Relaxed structures from a DFT study of interstitial H in a stack of amorphous ZrO2 between Pt(111) electrodes

They can include metastable forms and reference structures, such as a clean host or a free molecule. Learned potentials proposed many of the starting structures, and made any amorphous part.

A periodic cell (HO90Pt75Zr45), relaxed in r2SCAN:
211
Lattice="10.0476 0 0 0.3865 10.0402 0 0.5247 0.1948 28.5587" pbc="T T T"
Pt 5.507 2.52 0.032
Pt 8.235 3.18 0.047
Pt 0.829 3.816 0.01
Pt 6.254 5.214 0.027
Pt 4.361 7.167 0.025
Pt 3.562 4.515 0.068
Pt 8.99 5.803 0.129
Pt 5.147 9.881 0.1
Pt 7.029 7.873 0.223
Pt 1.687 0.69 2.222
Pt 1.296 8.074 2.193
Pt 9.029 0.023 2.276
Pt 4.325 1.425 2.298
Pt 7.076 2.076 2.327
Pt 9.766 2.704 2.347
Pt 2.407 3.398 2.333
Pt 5.142 4.091 2.331
Pt 3.185 6.072 2.316
Pt 4.001 8.754 2.34
Pt 7.829 4.741 2.397
Pt 0.534 5.403 2.389
Pt 5.903 6.748 2.411
Pt 8.649 7.402 2.411
Pt 6.718 9.488 2.371
Pt 1.271 2.261 4.549
Pt 2.807 7.637 4.536
Pt 3.192 0.266 4.572
Pt 5.921 0.967 4.569
Pt 8.616 1.595 4.586
Pt 3.972 2.97 4.569
Pt 6.687 3.623 4.613
Pt 9.409 4.303 4.616
Pt 4.761 5.648 4.598
Pt 5.56 8.326 4.591
Pt 8.277 8.996 4.622
Pt 0.9 9.622 4.573
Pt 2.06 4.97 4.651
Pt 7.508 6.307 4.674
Pt 10.19 6.993 4.679
Pt 10.168 1.155 6.835
Pt 2.81 1.819 6.804
Pt 5.536 2.508 6.829
Pt 4.374 7.226 6.79
Pt 5.157 9.905 6.78
Pt 7.498 0.53 6.91
Pt 8.244 3.174 6.854
Pt 0.923 3.828 6.855
Pt 3.618 4.526 6.887
Pt 6.32 5.168 6.861
Pt 1.677 6.541 6.927
Pt 7.088 7.88 6.852
Pt 2.381 9.185 6.869
Pt 9.044 5.826 6.976
Pt 9.727 8.522 7.028
Pt 4.391 1.403 9.12
Pt 9.768 2.712 9.119
Pt 3.275 6.125 9.138
Pt 5.919 6.74 9.084
Pt 3.995 8.819 9.057
Pt 6.655 9.434 9.119
Pt 1.682 0.745 9.207
Pt 2.476 3.333 9.196
Pt 5.166 4.029 9.189
Pt 7.82 4.651 9.217
Pt 0.522 5.345 9.192
Pt 8.968 0.098 9.287
Pt 7.044 2.053 9.286
Pt 8.526 7.36 9.304
Pt 1.24 8.122 9.256
O 0.927 5.095 11.188
O 3.594 6.575 11.246
O 0.971 7.987 11.301
O 9.282 0.362 11.385
O 8.097 6.93 11.373
Zr 2.89 4.608 11.675
Zr 5.757 6.425 11.729
O 4.099 10.042 11.707
Zr 1.168 1.587 11.763
Zr 9.1 4.987 11.971
Zr 2.893 8.424 12.01
Zr 7.862 1.71 12.265
O 9.745 2.858 12.273
O 7.479 3.786 12.315
O 4.894 4.671 12.301
Zr 9.24 8.487 12.264
O 7.409 9.659 12.355
O 2.634 2.765 12.571
O 1.733 9.998 12.851
O 5.071 7.951 12.963
Zr 5.121 0.15 13.092
O 5.907 1.989 13.121
O 9.704 6.198 13.395
O 6.696 6.019 13.466
O 2.308 5.127 13.574
Zr 6.103 4.001 13.906
O 2.391 7.805 13.851
O 8.344 1.237 14.158
O 9.68 8.7 14.219
O 3.587 0.164 14.621
O 1.147 1.78 14.601
Zr 2.409 3.353 14.646
Zr 1.145 6.424 14.806
Zr 5.785 7.333 14.884
Zr 1.931 9.735 14.931
O 4.439 3.398 15.011
O 6.396 9.455 15.014
O 7.862 3.878 15.135
O 0.603 4.13 15.354
Zr 9.332 2.392 15.466
O 5.693 5.452 15.72
O 7.591 7.31 15.696
Zr 8.429 9.363 15.704
O 1.509 8.049 16.121
O 9.978 0.417 16.155
O 2.548 5.632 16.24
O 4.63 7.896 16.526
Zr 4.959 10.045 16.541
Zr 7.702 5.406 16.585
O 9.671 5.938 16.85
O 7.786 1.159 16.905
O 2.604 3.114 16.855
Zr 4.599 4.115 17.036
O 2.668 0.128 17.157
O 4.854 1.821 17.363
O 9.58 3.031 17.544
O 6.528 3.863 17.538
Zr 1.121 4.546 17.491
O 8.976 8.645 17.506
Zr 2.788 7.451 17.583
O 6.187 9.421 18.107
Zr 9.612 0.32 18.181
O 4.318 5.837 18.262
H 9.017 3.108 18.357
O 7.569 6.382 18.437
O 1.522 6.249 18.535
Zr 2.809 1.857 18.605
Zr 6.648 1.885 18.575
Zr 9.684 7.169 18.81
O 1.068 8.689 18.826
Zr 5.666 7.679 18.98
O 4.328 3.293 19.201
O 1.711 3.566 19.19
O 1.081 1.038 19.269
O 3.723 8.143 19.303
O 8.174 0.572 19.532
O 7.789 3.202 19.657
O 9.655 5.239 19.747
Zr 7.691 5.05 20.226
O 3.379 0.76 20.285
Zr 4.183 5.003 20.261
O 5.921 5.97 20.25
O 5.934 1.296 20.375
O 8.638 7.92 20.538
Zr 2.149 9.355 20.533
O 6.014 8.52 20.877
O 2.442 5.467 21.017
Zr 0.945 4.111 21.058
Zr 7.558 9.786 21.125
O 1.058 7.646 21.29
Zr 4.396 1.772 21.711
O 2.268 2.729 21.773
O 0.672 0.278 21.905
O 4.957 3.746 21.851
O 8.142 5.519 22.135
O 3.339 8.714 22.145
O 4.435 6.419 22.15
O 9.751 3.045 22.327
Zr 9.404 7.277 22.436
O 5.856 0.474 22.685
O 10.603 5.475 22.694
Zr 2.385 6.742 22.703
Zr 5.152 8.328 22.789
O 8.188 8.921 23.023
Zr 1.135 1.649 23.148
O 3.342 1.364 23.542
Zr 5.11 5.032 23.518
Zr 9.006 4.308 23.784
O 2.984 4.955 23.794
O 0.983 7.849 23.86
O 6.88 4.02 24.01
O 6.007 6.82 24.072
O 8.926 1.256 24.204
O 8.999 6.229 24.525
O 3.581 7.535 24.507
Zr 7.112 0.182 24.653
O 5.421 9.341 24.669
O 0.881 3.313 24.828
O 1.392 0.525 25.133
O 5.751 1.725 25.346
Zr 3.766 0.895 25.411
O 4.719 4.57 25.529
Zr 1.873 8.38 25.531
Zr 2.565 4.418 25.666
O 8.575 3.561 25.827
Zr 5.31 7.604 25.837
O 7.315 8.449 25.853
Zr 9.768 1.804 25.964
Zr 6.513 3.581 26.003
Zr 8.585 6.965 26.266
O 3.153 2.536 26.415
O 2.09 6.304 26.367
O 8.056 0.8 26.489
O 6.81 5.805 26.52
O 10.109 8.364 26.494
O 3.654 9.15 26.477
Pt 7.931 0.699 28.526
Pt 0.625 1.364 28.543
Pt 3.324 2.087 28.46
Pt 2.154 6.612 28.459
Pt 10.306 8.697 28.54
Pt 3.024 9.384 28.474

A periodic cell (HO90Pt75Zr45), relaxed in r2SCAN:
211
Lattice="10.0476 0 0 0.3865 10.0402 0 0.5247 0.1948 28.5587" pbc="T T T"
Pt 5.513 2.544 0.048
Pt 8.24 3.202 0.036
Pt 0.839 3.827 0.04
Pt 6.262 5.234 0.029
Pt 4.37 7.186 0.034
Pt 3.574 4.531 0.072
Pt 8.994 5.824 0.138
Pt 5.155 9.898 0.117
Pt 7.034 7.896 0.217
Pt 1.699 0.711 2.22
Pt 1.307 8.098 2.189
Pt 9.037 0.043 2.27
Pt 4.337 1.447 2.304
Pt 7.089 2.095 2.325
Pt 9.774 2.721 2.348
Pt 2.423 3.417 2.338
Pt 5.155 4.119 2.338
Pt 3.191 6.095 2.322
Pt 4.004 8.778 2.348
Pt 7.837 4.762 2.39
Pt 0.54 5.425 2.387
Pt 5.909 6.776 2.414
Pt 8.655 7.431 2.405
Pt 6.725 9.509 2.374
Pt 1.28 2.285 4.549
Pt 2.816 7.673 4.547
Pt 3.204 0.296 4.581
Pt 5.931 0.999 4.573
Pt 8.631 1.621 4.588
Pt 3.983 2.997 4.569
Pt 6.707 3.657 4.608
Pt 9.418 4.332 4.61
Pt 2.067 4.998 4.644
Pt 4.764 5.678 4.605
Pt 5.565 8.357 4.603
Pt 8.287 9.026 4.619
Pt 0.914 9.655 4.581
Pt 7.514 6.343 4.664
Pt 10.201 7.023 4.662
Pt 2.822 1.852 6.805
Pt 5.541 2.555 6.816
Pt 8.266 3.211 6.844
Pt 0.931 3.868 6.842
Pt 6.327 5.22 6.847
Pt 4.386 7.272 6.804
Pt 5.175 9.943 6.798
Pt 7.508 0.56 6.9
Pt 10.19 1.19 6.851
Pt 3.623 4.575 6.883
Pt 1.692 6.587 6.912
Pt 7.107 7.922 6.862
Pt 2.399 9.234 6.898
Pt 9.058 5.878 6.957
Pt 9.745 8.563 7.018
Pt 4.394 1.454 9.129
Pt 9.797 2.783 9.116
Pt 3.3 6.203 9.141
Pt 5.94 6.796 9.088
Pt 4.016 8.887 9.086
Pt 6.679 9.487 9.148
Pt 7.055 2.108 9.211
Pt 2.508 3.4 9.159
Pt 5.188 4.085 9.167
Pt 7.834 4.709 9.166
Pt 0.564 5.401 9.162
Pt 1.263 8.18 9.239
Pt 9.014 0.168 9.262
Pt 1.711 0.828 9.261
Pt 8.547 7.4 9.315
O 0.953 5.168 11.139
O 3.582 6.614 11.228
O 0.956 7.97 11.247
O 9.288 0.442 11.308
O 8.188 6.982 11.383
Zr 2.878 4.633 11.739
Zr 5.764 6.484 11.748
O 3.377 0.11 11.922
Zr 9.129 4.971 11.98
Zr 2.801 8.369 12.121
Zr 1.212 1.5 12.172
O 9.794 2.871 12.162
O 4.904 4.716 12.239
Zr 7.851 1.746 12.278
O 7.468 3.809 12.264
Zr 9.245 8.643 12.254
O 7.353 9.73 12.252
O 2.721 2.797 12.59
O 5.062 8.012 12.939
O 1.366 9.744 13.008
Zr 5.062 0.178 13.111
O 5.89 1.998 13.118
O 9.681 5.868 13.542
O 6.672 6.052 13.469
O 2.289 5.123 13.59
Zr 6.106 4.019 13.908
O 2.441 7.749 13.957
O 8.43 1.204 14.061
O 9.397 8.392 14.192
O 1.207 1.748 14.415
O 3.606 0.203 14.654
Zr 2.428 3.382 14.706
Zr 1.066 6.377 14.927
Zr 5.758 7.325 14.933
O 4.454 3.401 14.988
O 6.375 9.477 14.997
O 7.785 3.778 15.103
Zr 2.004 9.667 15.055
O 0.567 4.034 15.374
Zr 9.327 2.331 15.589
O 5.712 5.411 15.73
Zr 8.404 9.274 15.733
O 7.505 7.307 15.803
O 9.91 0.213 15.949
O 2.457 5.563 16.22
O 1.514 8.02 16.181
O 4.569 7.891 16.519
Zr 7.75 5.32 16.599
Zr 4.973 10.069 16.582
O 9.724 6.061 16.726
O 7.912 1.269 16.917
O 2.701 3.159 16.863
Zr 4.623 4.06 17.046
O 2.623 0.194 17.121
O 4.987 1.834 17.313
H 8.982 3.89 17.268
O 0.418 2.209 17.368
Zr 0.912 4.394 17.474
O 8.98 8.686 17.548
Zr 2.758 7.331 17.64
O 6.554 3.909 17.68
O 6.234 9.346 18.03
Zr 9.721 0.382 18.121
O 4.302 5.78 18.239
O 7.6 6.39 18.433
O 1.473 6.141 18.528
Zr 2.605 1.859 18.581
Zr 6.751 1.949 18.606
Zr 9.704 7.172 18.772
O 1.152 8.64 18.782
Zr 5.685 7.631 18.929
O 4.244 3.213 19.229
O 1.643 3.57 19.216
O 3.747 8.079 19.314
O 8.26 0.628 19.51
O 1.048 0.937 19.501
O 9.633 5.207 19.732
O 7.559 3.184 19.992
O 3.374 0.715 20.218
Zr 4.17 4.94 20.236
Zr 7.671 5.056 20.223
O 5.885 5.954 20.227
O 5.908 1.167 20.275
O 8.718 7.963 20.532
Zr 2.181 9.306 20.53
O 6.085 8.489 20.833
Zr 0.925 4.12 21.048
O 2.461 5.433 21.047
Zr 7.62 9.802 21.062
O 1.109 7.606 21.303
Zr 4.408 1.741 21.6
O 2.257 2.701 21.719
O 4.948 3.718 21.852
O 0.717 0.178 22.009
O 8.153 5.561 22.141
O 4.456 6.391 22.171
O 3.407 8.69 22.175
O 9.763 3.04 22.349
Zr 9.428 7.287 22.418
O 5.936 0.523 22.649
O 10.61 5.474 22.718
Zr 2.411 6.725 22.713
Zr 5.235 8.276 22.709
O 8.17 8.888 23.017
Zr 1.168 1.639 23.106
O 3.37 1.374 23.49
Zr 5.113 4.983 23.503
Zr 9.025 4.324 23.769
O 2.995 4.912 23.795
O 1.002 7.839 23.876
O 6.903 4.004 24.01
O 6.019 6.785 24.079
O 8.917 1.231 24.203
O 9.01 6.239 24.539
Zr 7.101 0.174 24.579
O 3.563 7.456 24.579
O 5.403 9.318 24.594
O 0.899 3.305 24.855
O 1.42 0.514 25.131
Zr 3.77 0.889 25.342
O 5.748 1.708 25.334
O 4.739 4.536 25.535
Zr 1.887 8.374 25.529
Zr 2.576 4.396 25.659
O 8.597 3.554 25.84
Zr 5.298 7.595 25.793
O 7.304 8.471 25.84
Zr 9.78 1.781 25.926
Zr 6.533 3.542 25.975
Zr 8.57 6.991 26.246
O 3.167 2.509 26.421
O 2.062 6.266 26.403
O 8.049 0.826 26.491
O 6.826 5.797 26.538
O 10.12 8.367 26.514
O 3.683 9.165 26.474
Pt 7.939 0.722 28.512
Pt 0.63 1.379 28.548
Pt 3.328 2.1 28.457
Pt 2.162 6.62 28.46
Pt 10.313 8.716 28.54
Pt 3.039 9.399 28.462

A periodic cell (HO90Pt75Zr45), relaxed in r2SCAN:
211
Lattice="10.0476 0 0 0.3865 10.0402 0 0.5247 0.1948 28.5587" pbc="T T T"
Pt 5.488 2.519 0.01
Pt 8.215 3.182 0.034
Pt 3.542 4.517 0.048
Pt 6.231 5.214 0.006
Pt 4.342 7.172 0.004
Pt 8.97 5.805 0.106
Pt 5.13 9.88 0.08
Pt 7.013 7.87 0.209
Pt 1.688 0.681 2.2
Pt 1.298 8.063 2.173
Pt 4.329 1.414 2.283
Pt 7.077 2.066 2.312
Pt 9.769 2.693 2.33
Pt 2.41 3.386 2.314
Pt 5.144 4.08 2.311
Pt 3.187 6.06 2.298
Pt 4.005 8.744 2.324
Pt 9.418 10.052 2.261
Pt 7.834 4.73 2.384
Pt 0.534 5.392 2.369
Pt 5.905 6.734 2.394
Pt 8.65 7.392 2.398
Pt 6.722 9.478 2.356
Pt 1.286 2.24 4.531
Pt 2.823 7.616 4.518
Pt 3.209 0.247 4.556
Pt 5.937 0.948 4.557
Pt 8.631 1.574 4.572
Pt 3.988 2.95 4.555
Pt 6.702 3.603 4.599
Pt 9.423 4.284 4.602
Pt 2.074 4.948 4.633
Pt 4.776 5.627 4.58
Pt 5.577 8.306 4.575
Pt 8.294 8.976 4.617
Pt 0.916 9.601 4.555
Pt 7.522 6.287 4.662
Pt 10.206 6.973 4.664
Pt 10.185 1.126 6.821
Pt 2.828 1.792 6.789
Pt 5.555 2.483 6.816
Pt 8.265 3.149 6.84
Pt 0.943 3.802 6.838
Pt 6.341 5.142 6.849
Pt 4.396 7.199 6.773
Pt 7.106 7.852 6.844
Pt 2.4 9.159 6.849
Pt 5.179 9.879 6.768
Pt 7.519 0.502 6.904
Pt 3.637 4.502 6.872
Pt 1.698 6.518 6.911
Pt 9.065 5.802 6.966
Pt 9.745 8.494 7.027
Pt 4.01 8.789 9.037
Pt 4.411 1.371 9.108
Pt 9.791 2.683 9.101
Pt 3.298 6.101 9.126
Pt 5.933 6.708 9.079
Pt 6.67 9.403 9.112
Pt 1.702 0.714 9.186
Pt 2.502 3.305 9.182
Pt 5.189 4.001 9.173
Pt 7.842 4.621 9.212
Pt 0.548 5.321 9.173
Pt 1.252 8.096 9.249
Pt 8.981 0.07 9.292
Pt 7.064 2.027 9.263
Pt 8.536 7.331 9.303
O 0.981 5.059 11.158
O 3.636 6.581 11.242
O 0.998 7.969 11.295
O 9.296 0.327 11.379
O 8.07 6.896 11.372
Zr 1.221 1.589 11.734
Zr 2.943 4.607 11.673
O 4.117 10.045 11.719
Zr 5.787 6.436 11.755
Zr 9.141 4.947 11.909
Zr 2.915 8.422 12.002
O 9.79 2.828 12.249
Zr 7.907 1.664 12.318
O 4.953 4.655 12.272
Zr 9.253 8.43 12.261
O 7.547 3.763 12.383
O 7.429 9.624 12.386
O 2.666 2.775 12.576
O 1.748 10.014 12.842
O 5.09 7.952 12.995
Zr 5.141 0.139 13.109
O 5.93 1.976 13.128
O 9.718 6.199 13.312
O 2.337 5.159 13.546
O 6.67 6.015 13.527
O 2.409 7.814 13.835
Zr 6.149 3.991 13.92
O 8.368 1.204 14.181
O 9.716 8.638 14.21
O 3.604 0.128 14.642
O 1.227 1.809 14.641
Zr 2.442 3.409 14.654
Zr 1.135 6.458 14.776
Zr 5.793 7.35 14.936
Zr 1.933 9.753 14.906
O 4.472 3.441 15.011
O 6.4 9.469 15.048
O 7.828 3.861 15.241
O 0.601 4.18 15.297
Zr 9.407 2.43 15.498
O 7.605 7.328 15.697
Zr 8.463 9.387 15.687
O 5.712 5.467 15.825
O 9.969 0.376 16.092
O 1.545 8.077 16.108
O 2.48 5.664 16.207
Zr 7.696 5.43 16.64
Zr 4.965 10.099 16.559
O 4.696 7.928 16.655
O 9.644 5.946 16.845
O 7.782 1.187 16.927
O 2.676 3.186 16.87
Zr 4.647 4.09 17.071
O 2.688 0.266 17.186
O 4.976 1.904 17.283
O 9.862 2.752 17.454
Zr 1.056 4.502 17.471
O 8.965 8.737 17.516
Zr 2.746 7.402 17.583
O 6.641 3.963 17.841
Zr 9.633 0.503 18.139
O 4.201 5.756 18.241
O 6.166 9.551 18.183
O 7.527 6.53 18.437
O 1.45 6.266 18.53
Zr 2.768 1.894 18.631
Zr 6.664 1.878 18.575
Zr 9.671 7.259 18.786
O 1.065 8.769 18.783
Zr 5.615 7.753 18.935
O 4.349 3.235 19.24
O 1.773 3.657 19.2
O 3.677 8.125 19.301
O 1.069 1.102 19.361
O 8.209 0.653 19.564
O 9.572 5.225 19.669
O 7.671 3.169 20.087
Zr 4.103 4.99 20.24
Zr 7.615 5.194 20.181
O 5.815 6.018 20.183
O 3.361 0.753 20.287
O 5.917 1.266 20.359
O 8.602 7.941 20.525
Zr 2.105 9.379 20.517
H 8.162 2.706 20.785
O 5.978 8.53 20.871
Zr 0.879 4.147 21.016
O 2.385 5.493 21.02
Zr 7.533 9.778 21.107
O 1.007 7.658 21.262
Zr 4.382 1.78 21.685
O 2.183 2.755 21.75
O 0.614 0.269 21.915
O 4.894 3.762 21.85
O 8.065 5.596 22.072
O 4.393 6.427 22.136
O 3.289 8.716 22.135
O 9.633 3.056 22.245
Zr 9.368 7.304 22.429
O 5.845 0.506 22.673
O 10.533 5.477 22.664
Zr 2.344 6.762 22.687
Zr 5.107 8.333 22.767
O 8.153 8.936 23.01
Zr 1.079 1.669 23.117
O 3.299 1.377 23.502
Zr 5.061 5.045 23.503
Zr 8.959 4.318 23.762
O 2.929 4.979 23.781
O 0.94 7.852 23.847
O 6.843 4.045 23.983
O 5.962 6.835 24.057
O 8.882 1.287 24.175
O 8.939 6.239 24.494
O 3.54 7.551 24.494
Zr 7.07 0.202 24.629
O 5.383 9.36 24.641
O 0.819 3.331 24.772
O 1.35 0.541 25.107
O 5.71 1.745 25.324
Zr 3.723 0.913 25.374
O 4.674 4.578 25.511
Zr 1.838 8.398 25.517
Zr 2.521 4.433 25.648
O 8.535 3.579 25.8
Zr 5.272 7.627 25.818
O 7.278 8.464 25.829
Zr 9.728 1.821 25.942
Zr 6.475 3.599 25.986
Zr 8.544 6.978 26.244
O 3.104 2.546 26.387
O 2.06 6.317 26.352
O 8.026 0.811 26.465
O 6.774 5.814 26.499
O 10.075 8.366 26.478
O 3.62 9.172 26.454
Pt 3.297 2.091 28.436
Pt 2.133 6.617 28.442
Pt 7.912 0.701 28.507
Pt 0.604 1.366 28.518
Pt 1.332 4.014 28.546
Pt 10.286 8.7 28.525
Pt 3.006 9.392 28.455

A periodic cell (HO90Pt75Zr45), relaxed in r2SCAN:
211
Lattice="10.0476 0 0 0.3865 10.0402 0 0.5247 0.1948 28.5587" pbc="T T T"
Pt 0.124 1.153 0
Pt 5.525 2.502 0.043
Pt 8.252 3.166 0.047
Pt 0.844 3.803 0.004
Pt 6.269 5.203 0.02
Pt 4.381 7.156 0.008
Pt 3.577 4.502 0.065
Pt 9.003 5.79 0.126
Pt 5.17 9.865 0.102
Pt 7.047 7.857 0.219
Pt 1.696 0.674 2.234
Pt 1.306 8.062 2.195
Pt 4.329 1.41 2.298
Pt 7.085 2.063 2.328
Pt 9.774 2.695 2.347
Pt 2.414 3.386 2.33
Pt 5.147 4.079 2.329
Pt 3.194 6.062 2.307
Pt 4.011 8.74 2.339
Pt 9.425 10.051 2.281
Pt 7.833 4.73 2.393
Pt 0.541 5.391 2.385
Pt 5.908 6.735 2.406
Pt 8.656 7.388 2.41
Pt 6.73 9.475 2.368
Pt 1.272 2.25 4.547
Pt 2.809 7.627 4.534
Pt 3.193 0.252 4.576
Pt 5.92 0.956 4.568
Pt 8.617 1.585 4.585
Pt 3.972 2.957 4.566
Pt 6.687 3.614 4.608
Pt 9.408 4.294 4.611
Pt 2.061 4.96 4.644
Pt 4.76 5.638 4.594
Pt 5.562 8.316 4.588
Pt 8.278 8.987 4.62
Pt 0.901 9.609 4.583
Pt 7.508 6.298 4.669
Pt 10.191 6.982 4.675
Pt 10.164 1.15 6.837
Pt 2.803 1.81 6.801
Pt 5.528 2.502 6.823
Pt 8.24 3.168 6.848
Pt 0.918 3.822 6.848
Pt 4.368 7.222 6.787
Pt 7.086 7.876 6.847
Pt 5.153 9.896 6.781
Pt 7.492 0.523 6.905
Pt 3.613 4.521 6.88
Pt 6.316 5.163 6.852
Pt 1.673 6.535 6.921
Pt 2.374 9.179 6.88
Pt 9.042 5.82 6.97
Pt 9.722 8.515 7.026
Pt 4.379 1.403 9.116
Pt 9.76 2.716 9.115
Pt 3.264 6.13 9.132
Pt 5.911 6.741 9.07
Pt 3.986 8.823 9.061
Pt 6.645 9.435 9.12
Pt 1.668 0.752 9.218
Pt 2.471 3.337 9.182
Pt 5.158 4.03 9.178
Pt 7.811 4.651 9.206
Pt 0.514 5.346 9.188
Pt 8.958 0.101 9.279
Pt 7.034 2.055 9.265
Pt 8.52 7.36 9.297
Pt 1.233 8.125 9.258
O 0.93 5.088 11.182
O 3.574 6.579 11.238
O 0.949 7.965 11.3
O 9.259 0.364 11.37
O 8.095 6.928 11.367
Zr 2.888 4.605 11.67
Zr 5.746 6.45 11.706
O 3.986 10.072 11.711
Zr 1.173 1.553 11.798
Zr 9.104 4.979 11.968
Zr 2.854 8.404 12.042
Zr 7.854 1.706 12.287
O 9.749 2.844 12.266
O 7.478 3.79 12.3
O 4.901 4.681 12.26
Zr 9.217 8.505 12.251
O 7.365 9.678 12.321
O 2.646 2.755 12.554
O 5.038 7.985 12.923
O 1.647 9.948 12.876
Zr 5.071 0.185 13.048
O 5.877 2.011 13.084
O 6.671 6.056 13.446
O 9.705 6.148 13.415
O 2.332 5.114 13.58
Zr 6.094 4.022 13.873
O 2.38 7.786 13.893
O 8.3 1.225 14.169
O 9.602 8.681 14.2
O 3.54 0.18 14.584
O 1.136 1.773 14.57
Zr 2.415 3.321 14.629
Zr 1.129 6.366 14.831
Zr 5.734 7.387 14.853
O 4.441 3.398 14.98
O 6.34 9.515 14.967
Zr 1.891 9.714 14.953
O 7.872 3.919 15.088
O 0.63 4.148 15.334
Zr 9.351 2.433 15.487
O 5.629 5.498 15.66
O 7.531 7.38 15.669
Zr 8.383 9.463 15.657
O 9.93 0.378 16.095
O 1.446 8.006 16.157
O 2.541 5.615 16.299
Zr 7.63 5.453 16.505
O 4.589 7.927 16.525
Zr 4.922 10.088 16.495
O 2.622 3.115 16.832
O 9.63 5.91 16.782
O 7.757 1.272 16.897
Zr 4.548 4.161 16.986
O 2.627 0.184 17.114
O 4.851 1.842 17.327
O 6.511 3.912 17.417
O 9.84 2.742 17.47
Zr 1.06 4.442 17.515
O 8.895 8.802 17.5
Zr 2.741 7.405 17.602
Zr 9.621 0.541 18.147
O 6.149 9.454 18.053
O 4.296 5.875 18.257
O 7.496 6.457 18.334
Zr 9.629 7.259 18.543
Zr 2.874 1.865 18.593
Zr 6.633 2.084 18.563
O 1.394 6.253 18.553
O 0.991 8.769 18.831
Zr 5.629 7.753 18.896
O 4.466 3.316 19.129
O 1.961 3.646 19.22
H 9.104 3.877 19.244
O 1.126 1.1 19.304
O 3.69 8.188 19.284
O 9.639 4.686 19.447
O 8.196 0.725 19.568
O 7.467 3.48 19.777
Zr 4.187 4.996 20.216
O 3.392 0.8 20.308
O 5.869 1.362 20.339
Zr 7.672 5.363 20.304
O 5.866 6.095 20.254
O 8.794 7.282 20.436
Zr 2.145 9.386 20.52
O 6.163 8.612 20.844
O 2.471 5.513 21.013
Zr 1.043 4.079 21.081
Zr 7.522 10.066 21.159
O 1.111 7.745 21.383
Zr 4.375 1.823 21.754
O 2.302 2.742 21.823
O 4.914 3.78 21.847
O 0.69 0.311 21.915
O 3.437 8.736 22.123
O 8.108 5.515 22.241
O 4.461 6.412 22.177
O 9.783 3.047 22.325
Zr 9.449 7.255 22.474
O 10.614 5.48 22.63
O 6.047 0.801 22.739
Zr 2.426 6.788 22.717
Zr 5.241 8.248 22.714
O 8.173 8.92 22.919
Zr 1.128 1.631 23.203
Zr 5.111 5.005 23.544
O 3.355 1.373 23.564
Zr 8.995 4.273 23.791
O 2.98 4.967 23.807
O 1.01 7.829 23.912
O 6.871 3.973 24.03
O 6.041 6.782 24.071
O 8.983 1.264 24.197
O 3.608 7.52 24.526
O 5.467 9.343 24.537
Zr 7.155 0.219 24.628
O 9.065 6.193 24.552
O 0.889 3.313 24.84
O 1.4 0.514 25.156
Zr 3.823 0.894 25.419
O 5.781 1.696 25.418
O 4.72 4.535 25.54
Zr 1.917 8.373 25.57
Zr 2.568 4.412 25.678
O 8.583 3.545 25.833
Zr 5.351 7.634 25.802
O 7.346 8.462 25.8
Zr 9.801 1.807 26.005
Zr 6.528 3.589 26.041
Zr 8.607 6.974 26.266
O 3.15 2.515 26.414
O 2.105 6.298 26.384
O 8.1 0.785 26.48
O 6.826 5.808 26.509
O 10.133 8.357 26.506
O 3.73 9.159 26.459
Pt 7.952 0.683 28.521
Pt 3.346 2.074 28.461
Pt 2.175 6.6 28.465
Pt 10.325 8.684 28.549
Pt 3.051 9.373 28.472
